Relaxed structures from a DFT study of atomic H adsorbed on bare W(110)

They can include metastable forms and reference structures, such as a clean host or a free molecule. Learned potentials proposed many of the starting structures, and made any amorphous part.

A slab (HW64), relaxed in r2SCAN+rVV10 with the first 32 atoms held:
65
Lattice="10.9511 0 0 -3.6504 10.3248 0 0 0 24" pbc="T T F"
W 0.913 1.291 5
W 3.65 1.291 5
W 6.388 1.291 5
W 9.126 1.291 5
W 0 3.872 5
W 2.738 3.872 5
W 5.476 3.872 5
W 8.213 3.872 5
W -0.913 6.453 5
W 1.825 6.453 5
W 4.563 6.453 5
W 7.301 6.453 5
W -1.825 9.034 5
W 0.913 9.034 5
W 3.65 9.034 5
W 6.388 9.034 5
W 0 0 7.235
W 2.738 0 7.235
W 5.476 0 7.235
W 8.213 0 7.235
W -0.913 2.581 7.235
W 1.825 2.581 7.235
W 4.563 2.581 7.235
W 7.301 2.581 7.235
W -1.825 5.162 7.235
W 0.913 5.162 7.235
W 3.65 5.162 7.235
W 6.388 5.162 7.235
W -2.738 7.744 7.235
W 0 7.744 7.235
W 2.738 7.744 7.235
W 5.476 7.744 7.235
W 0.912 1.29 9.477
W 3.648 1.291 9.478
W 6.387 1.291 9.483
W 9.127 1.289 9.48
W -0.001 3.872 9.479
W 2.736 3.873 9.477
W 5.474 3.873 9.479
W 8.211 3.874 9.478
W -0.913 6.453 9.48
W 1.824 6.454 9.479
W 4.564 6.453 9.477
W 7.3 6.453 9.478
W -1.825 9.034 9.478
W 0.91 9.036 9.478
W 3.652 9.034 9.48
W 6.39 9.033 9.477
W 2.741 0.008 11.644
W -0.908 2.574 11.639
W 1.818 2.584 11.643
W 4.539 2.598 11.639
W 0.908 5.165 11.642
W 3.645 5.167 11.643
W 6.381 5.156 11.644
W 9.117 5.155 11.638
W -2.737 7.743 11.641
W 2.746 7.741 11.639
W 5.476 7.745 11.643
W 0.003 7.753 11.638
W 4.58 10.313 11.65
W 7.299 10.323 11.643
W 5.461 0.006 11.66
W 7.29 2.592 11.661
H 6.943 0.897 12.739

A slab (HW64), relaxed in rev-vdW-DF2 with the first 32 atoms held:
65
Lattice="10.9873 0 0 -3.6624 10.3589 0 0 0 24.0792" pbc="T T F"
W 0.916 1.295 5.016
W 3.662 1.295 5.016
W 6.409 1.295 5.016
W 9.156 1.295 5.016
W 0 3.885 5.016
W 2.747 3.885 5.016
W 5.494 3.885 5.016
W 8.24 3.885 5.016
W -0.916 6.474 5.016
W 1.831 6.474 5.016
W 4.578 6.474 5.016
W 7.325 6.474 5.016
W -1.831 9.064 5.016
W 0.916 9.064 5.016
W 3.662 9.064 5.016
W 6.409 9.064 5.016
W 0 0 7.259
W 2.747 0 7.259
W 5.494 0 7.259
W 8.24 0 7.259
W -0.916 2.59 7.259
W 1.831 2.59 7.259
W 4.578 2.59 7.259
W 7.325 2.59 7.259
W -1.831 5.179 7.259
W 0.916 5.179 7.259
W 3.662 5.179 7.259
W 6.409 5.179 7.259
W -2.747 7.77 7.259
W 0 7.77 7.259
W 2.747 7.77 7.259
W 5.494 7.77 7.259
W 0.916 1.294 9.509
W 3.665 1.295 9.505
W 6.409 1.296 9.505
W 9.155 1.297 9.506
W -0.003 3.885 9.506
W 2.75 3.883 9.504
W 5.494 3.885 9.505
W 8.239 3.885 9.504
W -0.916 6.474 9.505
W 1.832 6.473 9.505
W 4.578 6.474 9.507
W 7.326 6.474 9.505
W -1.83 9.062 9.505
W 0.917 9.063 9.504
W 3.663 9.064 9.505
W 6.412 9.062 9.504
W 8.236 0.006 11.669
W 1.847 2.583 11.69
W 4.576 2.581 11.675
W 7.326 2.591 11.674
W 10.053 2.603 11.68
W 0.909 5.181 11.669
W 3.659 5.17 11.669
W 6.409 5.18 11.672
W 9.156 5.177 11.674
W -2.74 7.775 11.675
W 0.006 7.763 11.675
W 2.751 7.766 11.674
W 5.502 7.775 11.669
W -3.651 10.345 11.691
W -0.892 10.342 11.671
W 1.838 10.355 11.675
H 0.351 1.695 12.782

A slab (HW64), relaxed in vdW-DF2 with the first 32 atoms held:
65
Lattice="11.2424 0 0 -3.7475 10.5994 0 0 0 24.6384" pbc="T T F"
W 0.937 1.325 5.133
W 3.747 1.325 5.133
W 6.558 1.325 5.133
W 9.369 1.325 5.133
W 0 3.975 5.133
W 2.811 3.975 5.133
W 5.622 3.975 5.133
W 8.431 3.975 5.133
W -0.937 6.625 5.133
W 1.873 6.625 5.133
W 4.684 6.625 5.133
W 7.495 6.625 5.133
W -1.874 9.274 5.133
W 0.937 9.274 5.133
W 3.747 9.274 5.133
W 6.558 9.274 5.133
W 0 0 7.427
W 2.811 0 7.427
W 5.622 0 7.427
W 8.431 0 7.427
W -0.937 2.65 7.427
W 1.873 2.65 7.427
W 4.684 2.65 7.427
W 7.495 2.65 7.427
W -1.874 5.299 7.427
W 0.937 5.299 7.427
W 3.747 5.299 7.427
W 6.558 5.299 7.427
W -2.811 7.95 7.427
W 0 7.95 7.427
W 2.811 7.95 7.427
W 5.622 7.95 7.427
W 0.938 1.324 9.734
W 3.75 1.324 9.729
W 6.558 1.326 9.729
W 9.368 1.327 9.73
W -0.003 3.975 9.73
W 2.814 3.972 9.73
W 5.622 3.975 9.729
W 8.43 3.975 9.727
W -0.938 6.624 9.729
W 1.875 6.623 9.729
W 4.684 6.625 9.731
W 7.496 6.625 9.729
W -1.873 9.273 9.729
W 0.939 9.273 9.728
W 3.748 9.274 9.73
W 6.562 9.273 9.73
W 8.426 0.005 11.944
W 7.498 2.651 11.949
W -1.873 5.295 11.949
W 0.932 5.303 11.944
W 3.743 5.29 11.945
W 6.558 5.3 11.947
W 2.816 7.945 11.95
W 5.629 7.956 11.945
W -0.908 10.579 11.946
W 1.895 2.643 11.967
W 4.678 2.642 11.95
W 10.28 2.668 11.954
W 0.005 7.943 11.95
W -2.806 7.958 11.95
W -3.734 10.581 11.968
W 1.88 10.596 11.95
H 0.338 1.749 13.047

A slab (HW64), relaxed in RPBE with the first 32 atoms held:
65
Lattice="11.0749 0 0 -3.6916 10.4415 0 0 0 24.2712" pbc="T T F"
W 0.923 1.306 5.057
W 3.691 1.306 5.057
W 6.46 1.306 5.057
W 9.229 1.306 5.057
W 0 3.916 5.057
W 2.769 3.916 5.057
W 5.538 3.916 5.057
W 8.306 3.916 5.057
W -0.923 6.526 5.057
W 1.846 6.526 5.057
W 4.615 6.526 5.057
W 7.383 6.526 5.057
W -1.846 9.136 5.057
W 0.923 9.136 5.057
W 3.691 9.136 5.057
W 6.46 9.136 5.057
W 0 0 7.317
W 2.769 0 7.317
W 5.538 0 7.317
W 8.306 0 7.317
W -0.923 2.61 7.317
W 1.846 2.61 7.317
W 4.615 2.61 7.317
W 7.384 2.61 7.317
W -1.846 5.22 7.317
W 0.923 5.22 7.317
W 3.691 5.22 7.317
W 6.46 5.22 7.317
W -2.769 7.831 7.317
W 0 7.831 7.317
W 2.769 7.831 7.317
W 5.538 7.831 7.317
W 0.923 1.304 9.588
W 3.694 1.305 9.584
W 6.461 1.306 9.584
W 9.228 1.307 9.585
W -0.003 3.916 9.585
W 2.772 3.913 9.583
W 5.538 3.916 9.584
W 8.305 3.916 9.583
W -0.924 6.525 9.584
W 1.847 6.525 9.584
W 4.614 6.526 9.586
W 7.384 6.526 9.584
W -1.845 9.135 9.584
W 0.924 9.135 9.583
W 3.692 9.136 9.585
W 6.463 9.134 9.583
W 8.301 0.007 11.763
W 1.861 2.604 11.784
W 4.611 2.602 11.768
W 7.385 2.612 11.767
W 10.135 2.622 11.775
W 0.916 5.223 11.763
W 3.688 5.211 11.762
W 6.46 5.221 11.765
W 9.229 5.217 11.767
W -2.762 7.838 11.768
W 0.005 7.825 11.768
W 2.773 7.827 11.766
W 5.545 7.838 11.762
W -3.681 10.429 11.785
W -0.899 10.425 11.764
W 1.852 10.438 11.768
H 0.352 1.709 12.872
